Relaxed point defects in WS2 (R3m)

Each is one defect in a periodic cell, named by the atoms that it adds and removes. Nearby atoms may have rearranged, and its site needn't be the most stable one. Unless it was free, the lattice is the bulk crystal's, which may come from another functional.

He in place of one W atom (HeS32W15), relaxed in r2SCAN+rVV10:
48
Lattice="6.3435 -3.6624 -6.2379 0 7.3249 -6.2379 6.3435 3.6624 6.2379" pbc="T T T"
He 6.345 3.657 -12.463
S 6.348 -1.714 -7.804
S 4.753 0.957 -7.789
S 7.94 0.956 -7.789
S 3.198 3.649 -7.788
S 9.496 3.65 -7.788
S 6.346 3.666 -7.804
S 1.681 6.365 -7.797
S 4.794 6.397 -7.801
S 7.895 6.396 -7.803
S 11.013 6.369 -7.799
W 4.809 -0.866 -6.232
W 7.886 -0.866 -6.23
W 3.167 1.832 -6.228
W 6.347 1.855 -6.23
W 1.655 4.602 -6.223
W 4.783 4.575 -6.228
W 7.912 4.575 -6.229
W 11.04 4.602 -6.222
W 3.208 7.255 -6.228
W 6.347 7.329 -6.228
W 9.486 7.255 -6.238
S 6.346 -1.729 -4.672
S 4.753 0.954 -4.669
S 7.942 0.954 -4.668
S 3.203 3.644 -4.664
S 9.49 3.644 -4.665
S 6.347 3.666 -4.656
S 4.799 6.397 -4.653
S 7.9 6.398 -4.655
S 1.697 6.357 -4.643
S 10.998 6.353 -4.646
S 4.769 4.577 -1.551
S 7.924 4.578 -1.551
S 3.138 1.813 -1.525
S 6.346 1.836 -1.549
S 9.554 1.815 -1.53
S 6.347 7.372 -1.522
W 4.749 2.741 0.011
W 7.946 2.741 0.009
W 3.185 5.494 0.009
W 6.347 5.51 0.013
S 3.138 1.813 1.545
S 9.557 1.81 1.539
S 6.347 7.37 1.549
S 6.348 1.836 1.569
S 4.768 4.576 1.575
S 7.926 4.574 1.574

He in place of one W atom (HeS32W15, charge +2), loosely relaxed in r2SCAN+rVV10:
48
Lattice="6.3435 -3.6624 -6.2379 0 7.3249 -6.2379 6.3435 3.6624 6.2379" pbc="T T T"
S 6.297 -1.644 -7.829
S 4.727 0.983 -7.793
S 7.918 0.961 -7.796
S 3.215 3.618 -7.798
S 9.478 3.635 -7.82
S 6.348 3.669 -7.789
S 1.706 6.284 -7.822
S 4.783 6.381 -7.805
S 11.253 6.485 -7.331
W 4.778 -0.829 -6.241
W 7.863 -0.832 -6.223
W 9.508 1.818 -6.224
W 6.336 1.852 -6.222
W 1.669 4.549 -6.234
W 4.775 4.566 -6.223
W 7.941 4.598 -6.23
W 3.208 7.216 -6.229
W 6.33 7.317 -6.224
S 11.259 6.496 -5.13
S 6.307 -1.663 -4.653
S 4.729 0.965 -4.66
S 3.202 3.625 -4.65
S 6.353 3.672 -4.662
S 7.923 0.962 -4.649
S 9.473 3.637 -4.63
S 1.695 6.289 -4.648
S 4.783 6.383 -4.641
S 7.885 6.398 -4.622
S 7.879 -0.925 -1.597
S 7.9 4.558 -1.55
S 3.078 1.777 -1.519
S 6.299 1.826 -1.545
S 9.513 1.829 -1.547
S 4.734 4.543 -1.549
S 6.342 7.311 -1.545
W 9.322 0.009 0.005
He 0.419 0.257 -0.02
W 4.701 2.72 0.011
W 7.913 2.737 0.014
W 6.326 5.473 0.016
W 9.481 5.481 0.018
W 4.688 8.054 0.015
S 3.086 1.78 1.546
S 6.298 1.828 1.573
S 9.525 1.825 1.558
S 4.733 4.538 1.582
S 7.898 4.552 1.587
S 6.346 7.317 1.566

He in place of one W atom (HeS32W15, charge +1, atomic moments summing to 0.6 μB), relaxed in r2SCAN+rVV10:
48
Lattice="6.3435 -3.6624 -6.2379 0 7.3249 -6.2379 6.3435 3.6624 6.2379" pbc="T T T"
S 6.349 -1.694 -7.811
S 4.748 0.964 -7.788
S 7.945 0.963 -7.788
S 9.488 3.648 -7.8
S 3.202 3.653 -7.798
S 6.344 3.67 -7.801
S 1.646 6.368 -7.762
S 4.792 6.395 -7.809
S 7.898 6.395 -7.809
S 11.045 6.362 -7.77
He 6.344 -3.615 -6.223
W 4.812 -0.857 -6.231
W 7.888 -0.855 -6.228
W 6.347 1.859 -6.228
W 1.652 4.567 -6.227
W 4.777 4.58 -6.227
W 7.915 4.579 -6.229
W 11.04 4.568 -6.232
W 3.217 7.261 -6.229
W 6.346 7.327 -6.227
W 9.481 7.257 -6.232
S 6.352 -1.705 -4.663
S 4.749 0.96 -4.668
S 7.947 0.964 -4.667
S 9.49 3.65 -4.658
S 3.203 3.65 -4.654
S 6.347 3.67 -4.656
S 1.65 6.36 -4.683
S 11.034 6.352 -4.677
S 4.794 6.395 -4.643
S 7.9 6.394 -4.646
S 4.768 4.568 -1.553
S 7.927 4.568 -1.552
S 3.136 1.811 -1.526
S 6.348 1.834 -1.55
S 9.561 1.81 -1.528
S 6.347 7.346 -1.534
W 4.748 2.737 0.01
W 7.95 2.735 0.01
W 3.192 5.497 0.01
W 6.347 5.496 0.011
W 9.503 5.499 0.011
S 3.138 1.813 1.548
S 9.561 1.81 1.544
S 6.345 7.348 1.55
S 6.349 1.834 1.571
S 4.769 4.568 1.576
S 7.927 4.567 1.576

He in place of one W atom (HeS64W31, charge -4), loosely relaxed in r2SCAN+rVV10:
96
Lattice="-12.6871 0 0 -6.3435 -10.9873 0 -6.3435 -3.6624 12.4758" pbc="T T T"
He -6.343 -10.974 0.017
W -14.29 -8.243 0.018
W -11.088 -8.241 0.017
W -7.897 -8.175 0.017
W -4.794 -8.174 0.019
W -12.688 -5.47 0.018
W -9.497 -5.474 0.016
W -6.343 -5.462 0.015
W -3.187 -5.478 0.016
W -4.782 -2.752 0.016
W -11.038 -2.74 0.018
W -7.908 -2.75 0.016
W -1.648 -2.739 0.018
W -9.483 -0.055 0.019
W -3.203 -0.052 0.018
W -6.346 -0.006 0.016
S -15.898 -9.173 1.554
S -9.478 -9.173 1.552
S -12.688 -9.149 1.569
S -6.345 -9.041 1.567
S -14.274 -6.403 1.569
S -11.1 -6.402 1.569
S -7.931 -6.367 1.584
S -4.753 -6.366 1.585
S -9.487 -3.673 1.584
S -6.343 -3.656 1.59
S -3.198 -3.674 1.58
S -12.688 -3.613 1.555
S -11.011 -0.963 1.569
S -1.673 -0.959 1.569
S -7.897 -0.923 1.585
S -4.789 -0.922 1.58
S -19.031 -10.987 4.672
S -15.858 -10.99 4.678
S -12.686 -10.988 4.685
S -9.515 -10.991 4.678
S -17.445 -8.238 4.679
S -14.275 -8.242 4.683
S -11.098 -8.242 4.683
S -7.928 -8.238 4.679
S -15.859 -5.493 4.683
S -12.687 -5.49 4.683
S -9.514 -5.494 4.684
S -6.343 -5.492 4.688
S -14.275 -2.746 4.678
S -11.098 -2.746 4.679
S -7.929 -2.747 4.688
S -4.758 -2.747 4.688
W -22.202 -12.818 6.247
W -15.86 -12.817 6.247
W -17.444 -10.071 6.24
W -14.275 -10.072 6.247
W -11.101 -10.072 6.247
W -7.932 -10.071 6.24
W -19.031 -7.325 6.246
W -15.861 -7.322 6.247
W -12.687 -7.325 6.244
W -9.515 -7.323 6.248
W -14.276 -4.577 6.247
W -11.1 -4.577 6.247
W -12.688 -1.832 6.24
W -12.688 -12.815 6.252
W -17.442 -4.579 6.252
W -7.934 -4.579 6.253
S -19.031 -10.987 7.802
S -15.859 -10.987 7.811
S -12.687 -10.986 7.817
S -9.515 -10.987 7.811
S -17.445 -8.241 7.81
S -14.273 -8.24 7.809
S -11.101 -8.24 7.81
S -7.93 -8.241 7.81
S -15.858 -5.493 7.818
S -12.687 -5.494 7.81
S -9.516 -5.493 7.819
S -6.344 -5.493 7.818
S -14.272 -2.746 7.811
S -11.102 -2.747 7.811
S -7.929 -2.747 7.818
S -4.758 -2.747 7.818
S -19.031 -12.81 10.94
S -12.689 -12.707 10.949
S -20.616 -10.066 10.941
S -17.443 -10.064 10.941
S -14.274 -10.031 10.925
S -11.097 -10.032 10.925
S -15.83 -7.333 10.926
S -12.687 -7.318 10.919
S -9.54 -7.335 10.929
S -17.357 -4.624 10.948
S -14.243 -4.585 10.925
S -11.13 -4.584 10.929
S -8.014 -4.62 10.948
S -22.241 -12.836 10.958
S -15.823 -12.835 10.958
S -19.031 -7.277 10.957

He in place of one W atom (HeS64W31, charge -2), loosely relaxed in r2SCAN+rVV10:
96
Lattice="-12.6871 0 0 -6.3435 -10.9873 0 -6.3435 -3.6624 12.4758" pbc="T T T"
W -12.688 -10.978 0.014
He -6.354 -10.913 0.034
W -14.285 -8.257 0.015
W -11.089 -8.255 0.016
W -7.871 -8.152 0.017
W -4.791 -8.155 0.017
W -12.685 -5.492 0.016
W -9.519 -5.473 0.015
W -3.175 -5.473 0.014
W -6.344 -5.449 0.015
W -14.266 -2.76 0.021
W -11.099 -2.752 0.02
W -7.912 -2.742 0.016
W -4.782 -2.739 0.015
W -9.512 -0.093 0.017
W -3.181 -0.113 0.016
S -15.91 -9.174 1.544
S -9.453 -9.18 1.535
S -12.685 -9.156 1.579
S -6.343 -8.969 1.61
S -14.278 -6.419 1.565
S -11.098 -6.422 1.572
S -7.938 -6.343 1.578
S -4.75 -6.348 1.579
S -12.684 -3.663 1.578
S -9.508 -3.66 1.574
S -3.178 -3.657 1.569
S -6.344 -3.65 1.591
S -11.039 -0.941 1.57
S -7.9 -0.926 1.583
S -4.794 -0.928 1.587
S -1.66 -0.945 1.579
S -19.031 -10.986 4.682
S -15.858 -10.989 4.685
S -12.687 -10.987 4.689
S -9.515 -10.989 4.686
S -17.444 -8.238 4.688
S -14.274 -8.241 4.689
S -11.099 -8.241 4.689
S -7.929 -8.238 4.689
S -15.859 -5.493 4.688
S -12.687 -5.492 4.689
S -9.515 -5.493 4.689
S -6.343 -5.493 4.691
S -14.274 -2.746 4.687
S -11.1 -2.746 4.687
S -7.929 -2.747 4.69
S -4.757 -2.747 4.69
W -22.204 -12.818 6.249
W -19.031 -12.817 6.246
W -15.859 -12.818 6.249
W -17.445 -10.071 6.245
W -14.274 -10.071 6.249
W -11.101 -10.071 6.249
W -7.931 -10.071 6.246
W -19.031 -7.323 6.25
W -12.688 -7.324 6.248
W -14.275 -4.577 6.249
W -11.101 -4.576 6.249
W -12.688 -12.816 6.251
W -15.86 -7.322 6.251
W -9.516 -7.322 6.252
W -17.445 -4.578 6.252
W -7.931 -4.578 6.253
S -19.031 -10.987 7.807
S -15.859 -10.988 7.81
S -12.687 -10.986 7.811
S -9.515 -10.987 7.811
S -17.445 -8.241 7.81
S -14.273 -8.24 7.81
S -11.102 -8.24 7.811
S -7.93 -8.241 7.811
S -15.859 -5.492 7.815
S -12.687 -5.493 7.81
S -9.515 -5.491 7.815
S -6.344 -5.493 7.817
S -14.273 -2.746 7.811
S -11.101 -2.746 7.811
S -7.928 -2.746 7.814
S -4.759 -2.746 7.815
S -19.027 -12.817 10.928
S -12.686 -12.649 10.914
S -20.62 -10.081 10.941
S -17.441 -10.085 10.936
S -14.28 -10.008 10.931
S -11.095 -10.013 10.929
S -19.028 -7.322 10.935
S -15.854 -7.32 10.935
S -12.688 -7.312 10.916
S -9.518 -7.317 10.94
S -14.246 -4.588 10.926
S -11.135 -4.59 10.92
S -7.99 -4.597 10.945
S -22.255 -12.838 10.964
S -15.795 -12.842 10.974
S -17.395 -4.597 10.953

He in place of one W atom (HeS64W31, charge -3, atomic moments summing to 0.8 μB), loosely relaxed in r2SCAN+rVV10:
96
Lattice="-12.6871 0 0 -6.3435 -10.9873 0 -6.3435 -3.6624 12.4758" pbc="T T T"
W -12.69 -10.984 0.014
He -6.355 -10.942 0.025
W -14.287 -8.252 0.015
W -11.085 -8.251 0.014
W -4.789 -8.163 0.015
W -7.873 -8.149 0.015
W -12.685 -5.484 0.015
W -9.513 -5.474 0.014
W -6.346 -5.452 0.013
W -3.18 -5.477 0.013
W -1.61 -2.755 0.018
W -11.076 -2.743 0.017
W -7.912 -2.743 0.014
W -4.787 -2.742 0.013
W -9.501 -0.069 0.016
W -3.198 -0.094 0.015
S -15.901 -9.174 1.549
S -9.457 -9.184 1.536
S -12.683 -9.151 1.572
S -6.347 -9.007 1.58
S -14.276 -6.413 1.565
S -11.098 -6.416 1.57
S -4.753 -6.356 1.579
S -7.935 -6.344 1.583
S -9.501 -3.662 1.574
S -6.346 -3.65 1.589
S -3.189 -3.667 1.568
S -12.687 -3.644 1.566
S -1.679 -0.96 1.578
S -11.033 -0.948 1.565
S -7.903 -0.921 1.581
S -4.799 -0.927 1.584
S -19.031 -10.987 4.677
S -15.858 -10.99 4.681
S -12.687 -10.987 4.687
S -9.516 -10.99 4.682
S -17.445 -8.238 4.684
S -14.274 -8.241 4.686
S -11.098 -8.241 4.687
S -7.929 -8.238 4.684
S -15.859 -5.493 4.686
S -12.687 -5.491 4.686
S -9.515 -5.493 4.687
S -6.343 -5.492 4.69
S -14.274 -2.746 4.683
S -11.099 -2.746 4.682
S -7.928 -2.747 4.689
S -4.758 -2.747 4.689
W -22.203 -12.818 6.248
W -19.031 -12.818 6.243
W -15.859 -12.818 6.247
W -17.445 -10.071 6.242
W -14.274 -10.072 6.247
W -11.101 -10.072 6.249
W -7.931 -10.071 6.243
W -19.031 -7.324 6.248
W -15.86 -7.322 6.249
W -12.687 -7.324 6.246
W -9.516 -7.322 6.25
W -14.275 -4.577 6.248
W -11.101 -4.576 6.248
W -12.688 -12.816 6.252
W -17.443 -4.578 6.253
W -7.932 -4.578 6.252
S -19.031 -10.987 7.804
S -15.859 -10.988 7.81
S -12.688 -10.986 7.814
S -9.515 -10.987 7.811
S -17.445 -8.241 7.81
S -14.273 -8.24 7.809
S -11.101 -8.24 7.811
S -7.93 -8.241 7.81
S -15.859 -5.492 7.816
S -12.687 -5.493 7.81
S -9.516 -5.492 7.816
S -6.344 -5.493 7.818
S -14.272 -2.746 7.81
S -11.101 -2.746 7.811
S -7.928 -2.747 7.816
S -4.758 -2.746 7.816
S -19.026 -12.812 10.933
S -12.692 -12.676 10.931
S -20.617 -10.076 10.94
S -17.441 -10.078 10.936
S -14.278 -10.009 10.922
S -11.097 -10.021 10.924
S -19.031 -7.306 10.942
S -15.846 -7.323 10.932
S -12.69 -7.311 10.914
S -9.53 -7.326 10.936
S -17.382 -4.607 10.948
S -14.249 -4.583 10.925
S -11.139 -4.588 10.92
S -8.011 -4.613 10.946
S -22.245 -12.837 10.958
S -15.8 -12.846 10.969

He in place of one W atom (HeS64W31, charge -1, atomic moments summing to 0.8 μB), relaxed in r2SCAN+rVV10:
96
Lattice="-12.6871 0 0 -6.3435 -10.9873 0 -6.3435 -3.6624 12.4758" pbc="T T T"
W -12.686 -10.98 0.011
He -6.343 -10.944 0.03
W -14.287 -8.251 0.012
W -11.093 -8.25 0.012
W -7.878 -8.17 0.013
W -4.806 -8.159 0.012
W -12.689 -5.486 0.012
W -9.52 -5.485 0.011
W -6.342 -5.455 0.011
W -3.173 -5.484 0.01
W -11.066 -2.741 0.014
W -7.912 -2.749 0.012
W -4.775 -2.748 0.012
W -1.623 -2.743 0.015
W -9.503 -0.087 0.012
W -3.183 -0.089 0.012
S -15.911 -9.176 1.538
S -9.465 -9.176 1.537
S -12.688 -9.153 1.573
S -6.341 -9 1.599
S -14.276 -6.414 1.566
S -11.104 -6.416 1.569
S -7.935 -6.356 1.572
S -4.752 -6.354 1.578
S -9.498 -3.67 1.572
S -6.343 -3.651 1.586
S -3.188 -3.669 1.574
S -12.686 -3.64 1.558
S -11.015 -0.956 1.584
S -1.671 -0.957 1.588
S -7.895 -0.927 1.577
S -4.79 -0.926 1.578
S -19.03 -10.987 4.685
S -15.858 -10.988 4.688
S -12.687 -10.987 4.69
S -9.515 -10.988 4.689
S -17.444 -8.238 4.69
S -14.274 -8.241 4.69
S -11.099 -8.241 4.69
S -7.929 -8.238 4.691
S -15.859 -5.493 4.69
S -12.687 -5.492 4.691
S -9.515 -5.493 4.69
S -6.343 -5.493 4.692
S -14.274 -2.747 4.689
S -11.1 -2.747 4.69
S -7.929 -2.747 4.692
S -4.757 -2.747 4.691
W -22.204 -12.818 6.25
W -19.031 -12.818 6.248
W -15.859 -12.819 6.25
W -20.618 -10.071 6.247
W -17.445 -10.071 6.247
W -14.274 -10.072 6.249
W -11.102 -10.072 6.25
W -12.688 -7.324 6.248
W -12.688 -12.817 6.251
W -19.031 -7.323 6.251
W -15.86 -7.323 6.251
W -9.516 -7.323 6.251
W -17.445 -4.578 6.252
W -14.274 -4.577 6.251
W -11.101 -4.577 6.251
W -7.931 -4.578 6.253
S -19.031 -10.987 7.807
S -15.859 -10.988 7.811
S -12.687 -10.986 7.81
S -9.515 -10.988 7.811
S -17.445 -8.241 7.811
S -14.273 -8.24 7.809
S -11.101 -8.24 7.81
S -7.929 -8.241 7.811
S -15.859 -5.493 7.812
S -12.687 -5.494 7.81
S -9.515 -5.492 7.813
S -6.343 -5.493 7.815
S -14.273 -2.746 7.811
S -11.101 -2.746 7.811
S -7.928 -2.747 7.814
S -4.759 -2.747 7.814
S -19.031 -12.815 10.926
S -12.684 -12.675 10.91
S -20.618 -10.077 10.933
S -17.447 -10.078 10.931
S -14.278 -10.021 10.929
S -11.097 -10.018 10.922
S -19.029 -7.3 10.945
S -15.843 -7.331 10.929
S -12.686 -7.314 10.913
S -9.529 -7.329 10.926
S -17.369 -4.612 10.928
S -14.241 -4.589 10.922
S -11.131 -4.588 10.92
S -8.001 -4.609 10.927
S -22.254 -12.839 10.962
S -15.808 -12.838 10.963

He in place of one W atom (HeS32W15, charge +1, atomic moments summing to 0.6 μB), loosely relaxed in HSE06:
48
Lattice="6.3435 -3.6624 -6.2379 0 7.3249 -6.2379 6.3435 3.6624 6.2379" pbc="T T T"
S 6.35 -1.674 -7.788
S 4.749 0.972 -7.771
S 7.943 0.973 -7.772
S 3.21 3.649 -7.785
S 9.479 3.645 -7.784
S 6.344 3.674 -7.784
S 11.022 6.348 -7.756
S 4.8 6.394 -7.796
S 7.893 6.393 -7.792
S 1.665 6.358 -7.739
W 4.808 -0.845 -6.231
W 7.892 -0.842 -6.229
W 3.16 1.839 -6.226
W 6.346 1.864 -6.228
W 1.663 4.552 -6.228
W 4.777 4.582 -6.228
W 7.912 4.579 -6.229
W 11.028 4.56 -6.232
He 0.006 7.318 -6.224
W 3.234 7.261 -6.23
W 6.345 7.329 -6.227
W 9.472 7.253 -6.231
S 6.353 -1.687 -4.684
S 4.75 0.968 -4.683
S 7.945 0.971 -4.683
S 3.21 3.649 -4.668
S 9.482 3.647 -4.673
S 6.345 3.673 -4.673
S 11.014 6.34 -4.694
S 1.665 6.353 -4.713
S 4.8 6.394 -4.658
S 7.894 6.393 -4.663
S 3.137 1.814 -1.508
S 6.349 1.838 -1.531
S 9.562 1.81 -1.508
S 4.768 4.569 -1.535
S 7.927 4.569 -1.533
S 6.346 7.347 -1.514
W 4.75 2.74 0.011
W 7.949 2.738 0.011
W 3.191 5.499 0.01
W 6.347 5.494 0.012
S 3.137 1.814 1.528
S 9.563 1.81 1.526
S 6.345 7.35 1.531
S 6.35 1.838 1.554
S 4.769 4.569 1.559
S 7.926 4.568 1.558

He in place of one W atom (HeS32W15), loosely relaxed in HSE06:
48
Lattice="6.3435 -3.6624 -6.2379 0 7.3249 -6.2379 6.3435 3.6624 6.2379" pbc="T T T"
S 6.348 -1.597 -7.838
S 4.745 0.984 -7.768
S 7.948 0.983 -7.768
S 3.207 3.635 -7.761
S 9.488 3.636 -7.763
S 6.346 3.662 -7.774
S 1.718 6.334 -7.788
S 10.972 6.339 -7.793
S 4.806 6.378 -7.775
S 7.882 6.377 -7.777
W 4.802 -0.838 -6.243
W 7.893 -0.839 -6.242
W 3.159 1.827 -6.213
W 6.348 1.857 -6.218
W 1.663 4.584 -6.221
W 4.784 4.563 -6.213
W 7.911 4.562 -6.215
W 11.031 4.583 -6.219
W 3.221 7.241 -6.228
W 9.474 7.241 -6.241
W 6.347 7.316 -6.213
S 6.346 -1.706 -4.718
S 4.751 0.955 -4.675
S 7.944 0.955 -4.676
S 3.202 3.638 -4.665
S 9.492 3.636 -4.667
S 6.348 3.659 -4.655
S 11.006 6.349 -4.686
S 1.691 6.355 -4.681
S 4.797 6.384 -4.658
S 7.903 6.385 -4.66
S 3.14 1.804 -1.505
S 6.346 1.821 -1.519
S 9.553 1.808 -1.51
S 4.773 4.564 -1.52
S 7.921 4.565 -1.519
S 6.347 7.36 -1.496
He 12.681 0.216 -0.19
W 4.753 2.729 0.021
W 7.943 2.729 0.02
W 3.193 5.489 0.023
W 6.347 5.495 0.027
S 3.125 1.802 1.524
S 9.571 1.799 1.518
S 6.347 7.367 1.537
S 6.348 1.823 1.566
S 4.772 4.559 1.572
S 7.923 4.558 1.572

He in place of one W atom (HeS32W15, charge -1, atomic moments summing to 0.9 μB), loosely relaxed in HSE06:
48
Lattice="6.3435 -3.6624 -6.2379 0 7.3249 -6.2379 6.3435 3.6624 6.2379" pbc="T T T"
S 6.345 -1.665 -7.783
S 4.751 0.976 -7.774
S 7.939 0.976 -7.775
S 3.194 3.65 -7.773
S 9.496 3.65 -7.773
S 6.344 3.667 -7.79
S 1.691 6.357 -7.776
S 4.798 6.392 -7.781
S 7.89 6.391 -7.782
S 10.998 6.358 -7.777
W 4.807 -0.833 -6.228
W 7.887 -0.834 -6.229
W 3.166 1.838 -6.227
W 6.346 1.865 -6.229
W 1.626 4.568 -6.228
W 4.784 4.571 -6.229
W 7.907 4.571 -6.23
W 11.065 4.566 -6.229
W 3.199 7.226 -6.228
W 9.491 7.224 -6.231
S 6.346 -1.67 -4.68
S 4.751 0.976 -4.679
S 7.941 0.975 -4.68
S 9.495 3.65 -4.682
S 3.196 3.65 -4.681
S 6.345 3.668 -4.671
S 1.691 6.356 -4.68
S 4.799 6.391 -4.673
S 7.891 6.39 -4.673
S 10.994 6.352 -4.678
S 3.123 1.809 -1.498
S 6.345 1.832 -1.533
S 9.568 1.809 -1.498
S 4.764 4.564 -1.53
S 7.928 4.564 -1.529
S 6.345 7.338 -1.518
W 6.345 0.006 0.012
He 12.683 0.003 0.001
W 4.753 2.732 0.014
W 7.94 2.732 0.014
W 3.182 5.499 0.01
W 6.346 5.489 0.013
S 3.121 1.809 1.52
S 9.572 1.806 1.518
S 6.345 7.341 1.538
S 6.346 1.832 1.561
S 4.763 4.564 1.558
S 7.928 4.564 1.558

He in place of one W atom (HeS32W15, charge -2), loosely relaxed in HSE06:
48
Lattice="6.3435 -3.6624 -6.2379 0 7.3249 -6.2379 6.3435 3.6624 6.2379" pbc="T T T"
S 6.344 -1.654 -7.78
S 4.752 0.984 -7.777
S 7.94 0.98 -7.777
S 3.18 3.659 -7.772
S 6.343 3.67 -7.795
S 9.509 3.658 -7.771
S 1.662 6.371 -7.758
S 4.794 6.394 -7.779
S 7.89 6.39 -7.782
S 11.017 6.368 -7.762
He 6.344 -3.651 -6.219
W 4.812 -0.82 -6.227
W 7.89 -0.826 -6.229
W 3.168 1.845 -6.229
W 9.525 1.843 -6.23
W 6.346 1.871 -6.232
W 4.782 4.571 -6.232
W 7.905 4.57 -6.233
W 3.183 7.211 -6.226
W 9.501 7.199 -6.227
S 6.345 -1.643 -4.668
S 4.752 0.988 -4.68
S 7.941 0.983 -4.681
S 3.183 3.659 -4.687
S 6.344 3.671 -4.672
S 9.507 3.657 -4.689
S 1.664 6.366 -4.695
S 4.796 6.39 -4.677
S 7.889 6.385 -4.674
S 11.015 6.361 -4.691
S 3.117 1.808 -1.492
S 6.347 1.83 -1.536
S 9.58 1.803 -1.488
S 4.761 4.557 -1.53
S 7.933 4.556 -1.529
S 6.345 7.311 -1.533
W 6.346 0.009 0.011
W 4.755 2.725 0.014
W 7.94 2.724 0.014
W 6.347 5.478 0.012
W 4.764 8.21 0.008
W 7.929 8.215 0.01
S 3.116 1.809 1.516
S 9.582 1.802 1.512
S 6.345 7.312 1.55
S 6.348 1.83 1.564
S 4.76 4.558 1.555
S 7.934 4.557 1.555

He in place of one W atom (HeS32W15, charge -3, atomic moments summing to 0.9 μB), loosely relaxed in HSE06:
48
Lattice="6.3435 -3.6624 -6.2379 0 7.3249 -6.2379 6.3435 3.6624 6.2379" pbc="T T T"
S 6.344 -1.666 -7.77
S 4.758 0.985 -7.791
S 7.935 0.978 -7.791
S 3.191 3.656 -7.781
S 6.342 3.672 -7.801
S 9.495 3.652 -7.782
S 10.995 6.349 -7.77
S 1.681 6.356 -7.765
S 4.794 6.398 -7.784
S 7.885 6.391 -7.789
W 4.813 -0.815 -6.236
W 7.9 -0.824 -6.235
W 3.178 1.845 -6.236
W 9.514 1.842 -6.236
W 6.346 1.871 -6.238
W 11.076 4.549 -6.236
W 1.615 4.558 -6.235
W 4.783 4.571 -6.239
W 7.903 4.57 -6.239
W 3.2 7.237 -6.233
W 9.482 7.216 -6.236
S 6.344 -1.664 -4.698
S 4.758 0.986 -4.68
S 7.936 0.981 -4.679
S 3.195 3.655 -4.69
S 6.343 3.672 -4.679
S 9.493 3.651 -4.691
S 10.993 6.345 -4.7
S 1.681 6.356 -4.704
S 4.796 6.394 -4.685
S 7.885 6.388 -4.682
S 3.128 1.806 -1.504
S 6.349 1.836 -1.536
S 9.576 1.799 -1.499
S 4.76 4.567 -1.533
S 7.936 4.567 -1.533
S 6.344 7.332 -1.529
He 0.011 0.007 -0.009
W 6.345 0.004 0.004
W 4.751 2.732 0.007
W 7.948 2.731 0.006
W 6.348 5.487 0.006
S 3.126 1.806 1.514
S 9.579 1.796 1.505
S 4.759 4.567 1.547
S 7.937 4.566 1.546
S 6.344 7.334 1.532
S 6.35 1.836 1.55

He in place of one W atom (HeS32W15, charge -4), loosely relaxed in HSE06:
48
Lattice="6.3435 -3.6624 -6.2379 0 7.3249 -6.2379 6.3435 3.6624 6.2379" pbc="T T T"
S 6.357 -1.674 -7.761
S 4.775 0.978 -7.778
S 7.937 0.973 -7.776
S 3.226 3.649 -7.767
S 9.47 3.632 -7.772
S 6.35 3.67 -7.778
S 1.714 6.344 -7.764
S 10.925 6.299 -7.807
S 4.806 6.402 -7.764
S 7.877 6.395 -7.769
W 4.803 -0.834 -6.23
W 7.913 -0.837 -6.227
W 3.205 1.845 -6.215
W 9.506 1.839 -6.214
W 6.355 1.863 -6.216
W 1.664 4.572 -6.229
W 4.795 4.572 -6.216
W 7.906 4.566 -6.218
W 11.028 4.553 -6.237
W 3.218 7.275 -6.226
W 6.348 7.326 -6.212
W 9.466 7.259 -6.237
S 6.355 -1.716 -4.725
S 4.776 0.964 -4.658
S 7.936 0.961 -4.657
S 9.486 3.646 -4.667
S 3.217 3.655 -4.668
S 6.353 3.671 -4.655
S 11.003 6.345 -4.736
S 1.673 6.365 -4.722
S 4.795 6.406 -4.668
S 7.9 6.4 -4.67
S 3.153 1.818 -1.501
S 6.357 1.843 -1.51
S 9.563 1.814 -1.501
S 4.769 4.584 -1.51
S 7.948 4.585 -1.512
S 6.356 7.362 -1.502
He 12.494 -0.105 -0.191
W 4.756 2.745 0.025
W 7.961 2.745 0.022
W 6.359 5.507 0.023
S 3.141 1.811 1.531
S 9.575 1.803 1.522
S 6.352 7.376 1.523
S 6.36 1.846 1.564
S 4.771 4.584 1.564
S 7.948 4.583 1.564

He in place of one W atom (HeS32W15, charge +2), relaxed in HSE06:
48
Lattice="6.3435 -3.6624 -6.2379 0 7.3249 -6.2379 6.3435 3.6624 6.2379" pbc="T T T"
S 6.28 -1.573 -7.833
S 4.724 1.005 -7.763
S 7.913 0.97 -7.771
S 3.232 3.597 -7.769
S 9.471 3.622 -7.801
S 6.352 3.67 -7.759
S 1.765 6.225 -7.836
S 4.786 6.372 -7.775
S 11.244 6.487 -7.326
W 4.77 -0.814 -6.252
W 1.678 4.539 -6.251
W 7.86 -0.814 -6.208
W 9.504 1.819 -6.214
W 6.337 1.858 -6.207
W 4.779 4.56 -6.209
W 7.946 4.601 -6.222
W 3.22 7.206 -6.209
W 6.329 7.314 -6.213
S 11.296 6.522 -5.21
S 6.31 -1.661 -4.689
S 4.733 0.96 -4.664
S 3.197 3.628 -4.657
S 6.361 3.676 -4.665
S 1.705 6.291 -4.679
S 7.921 0.971 -4.649
S 9.479 3.638 -4.642
S 4.791 6.375 -4.646
S 7.887 6.4 -4.633
S 7.864 -0.925 -1.578
S 3.065 1.769 -1.482
S 6.289 1.827 -1.513
S 9.495 1.835 -1.531
S 4.73 4.536 -1.518
S 7.898 4.557 -1.52
S 6.338 7.296 -1.531
He 0.424 0.244 -0.199
W 9.31 0.006 -0.002
W 4.695 2.718 0.027
W 7.904 2.74 0.025
W 6.324 5.467 0.025
W 9.479 5.476 0.036
W 4.681 8.053 0.006
S 3.077 1.777 1.541
S 9.523 1.819 1.537
S 6.341 7.324 1.542
S 6.293 1.827 1.568
S 4.731 4.538 1.574
S 7.891 4.551 1.584
